Relaxed surfaces of SnTe4Ca2Sr (Pmm2)

Miller indices refer to the conventional cell with roughly a = 4.6 Å, b = 12.9 Å, c = 4.6 Å. A slab's termination, or an adsorbate's site, needn't be the most stable one. Unless it was free, the lattice is the bulk crystal's, which may come from another functional.

A (010) slab (2 Ca, 1 Sn, 1 Sr and 4 Te atoms), relaxed in r2SCAN with the first 4 atoms held:
8
Lattice="4.5706 0 0 0 4.5956 0 0 0 25.2033" pbc="T T F"
Ca 2.285 2.302 10.921
Te 0 4.593 10.884
Te 2.285 2.282 14.194
Sr 0 4.579 14.194
Te 2.285 2.35 7.819
Sn 0 4.296 7.884
Ca 2.285 2.279 17.336
Te 0 4.576 17.554

A (010) slab (4 Ca, 2 Sn, 2 Sr and 8 Te atoms), relaxed in r2SCAN:
16
Lattice="4.5706 0 0 0 9.1913 0 0 0 28.3876" pbc="T T F"
Te 2.285 6.688 7.723
Sn 0 4.825 7.826
Te 0 4.517 10.848
Ca 2.285 6.95 10.811
Te 0 0.036 10.852
Ca 2.285 2.184 11.113
Te 2.285 6.884 14.121
Sr 0 4.586 14.236
Sr 0 9.181 14.151
Te 2.285 2.289 14.266
Ca 2.285 6.78 17.275
Te 0 4.632 17.536
Te 0 9.113 17.54
Ca 2.285 2.354 17.576
Sn 0 0.23 20.561
Te 2.285 2.092 20.664

A (101) slab (8 Ca, 4 Sn, 4 Sr and 16 Te atoms), relaxed in r2SCAN with the first 16 atoms held:
32
Lattice="6.4815 0 0 0 12.9876 0 0 0 25.2897" pbc="T T F"
Sn 3.151 0 10.941
Te 3.257 3.184 11.046
Te 0.006 6.494 11.036
Sr 3.246 6.494 11.036
Te 3.257 9.803 11.046
Te 0.079 0 11.108
Ca 0.02 3.221 11.05
Ca 0.02 9.767 11.05
Sn 6.409 0 14.181
Te 3.337 0 14.349
Te 0.034 3.184 14.287
Ca 3.279 3.221 14.291
Sr 0.023 6.494 14.276
Te 3.265 6.494 14.277
Te 0.034 9.803 14.287
Ca 3.279 9.767 14.291
Te 3.242 6.494 7.617
Sr 0.001 6.494 7.79
Te 3.333 0 7.923
Te 0.012 3.192 7.863
Te 0.012 9.796 7.863
Ca 3.262 3.267 7.979
Ca 3.262 9.721 7.979
Sn 6.347 0 8.102
Te 0.124 0 17.306
Sn 3.115 0 17.307
Ca 0.036 3.241 17.359
Ca 0.036 9.747 17.359
Te 3.268 3.205 17.471
Sr 3.258 6.494 17.539
Te 3.268 9.783 17.471
Te 0.018 6.494 17.679

A (111) slab (8 Ca, 4 Sn, 4 Sr and 16 Te atoms), relaxed in r2SCAN with the first 12 atoms held:
32
Lattice="6.4815 0 0 3.223 13.3858 0 0 0 27.2668" pbc="T T F"
Te 3.229 6.303 11.636
Sr 6.469 6.303 11.636
Ca 3.243 9.476 12.442
Te 6.48 9.512 12.447
Sn 6.374 12.627 13.116
Te 3.302 12.587 13.278
Te 3.257 2.305 13.989
Ca 6.502 2.34 14.002
Sr 3.246 5.519 14.78
Te 6.488 5.519 14.78
Te 3.257 8.728 15.591
Ca 6.502 8.691 15.586
Te 3.235 3.894 7.724
Ca 6.475 4.154 8.024
Te 6.468 7.229 8.33
Sr 3.227 7.062 8.478
Te 3.233 10.266 9.349
Ca 6.483 10.205 9.474
Te 6.546 13.291 10.233
Sn 9.602 13.153 10.385
Ca 3.246 3.108 10.779
Te 6.484 3.088 10.9
Te 6.551 11.788 16.639
Sn 3.161 11.771 16.791
Ca 3.263 1.643 17.01
Te 6.498 1.534 17.136
Sr 6.482 4.675 17.935
Te 3.242 4.664 18.101
Ca 3.272 7.847 18.526
Te 6.502 7.887 18.701
Sn 6.258 10.745 19.385
Te 3.31 10.802 19.546

A (121) slab (8 Ca, 4 Sn, 4 Sr and 16 Te atoms), relaxed in r2SCAN with the first 12 atoms held:
32
Lattice="6.4815 0 0 -0.0354 14.515 0 0 0 27.0547" pbc="T T F"
Sn 6.374 0.048 11.983
Sr 3.211 7.263 12.068
Te 6.452 7.263 12.069
Te 3.266 14.488 12.133
Te -0.002 2.85 13.499
Ca 3.243 2.881 13.52
Ca -0.015 10.185 13.543
Te 3.221 10.22 13.555
Sn 3.115 13.116 14.883
Sr -0.012 5.816 14.968
Te 3.229 5.816 14.968
Te 0.043 13.041 15.033
Te -0.007 5.773 7.723
Ca 3.232 5.955 7.997
Te 3.219 8.835 9.045
Sr -0.021 8.719 9.147
Te 0.066 1.393 9.368
Sn 2.936 1.405 9.525
Ca 0.012 4.31 10.536
Te 3.243 4.216 10.592
Te -0.019 11.635 10.692
Ca 3.23 11.505 10.782
Te 3.25 1.432 16.333
Ca 0.017 1.527 16.265
Te 0.002 8.828 16.457
Ca 3.251 8.779 16.531
Sn 6.14 11.628 17.603
Te 3.29 11.727 17.574
Sr 3.241 4.346 17.886
Te 0 4.213 17.983
Ca 0.006 7.092 19.044
Te 3.249 7.28 19.325
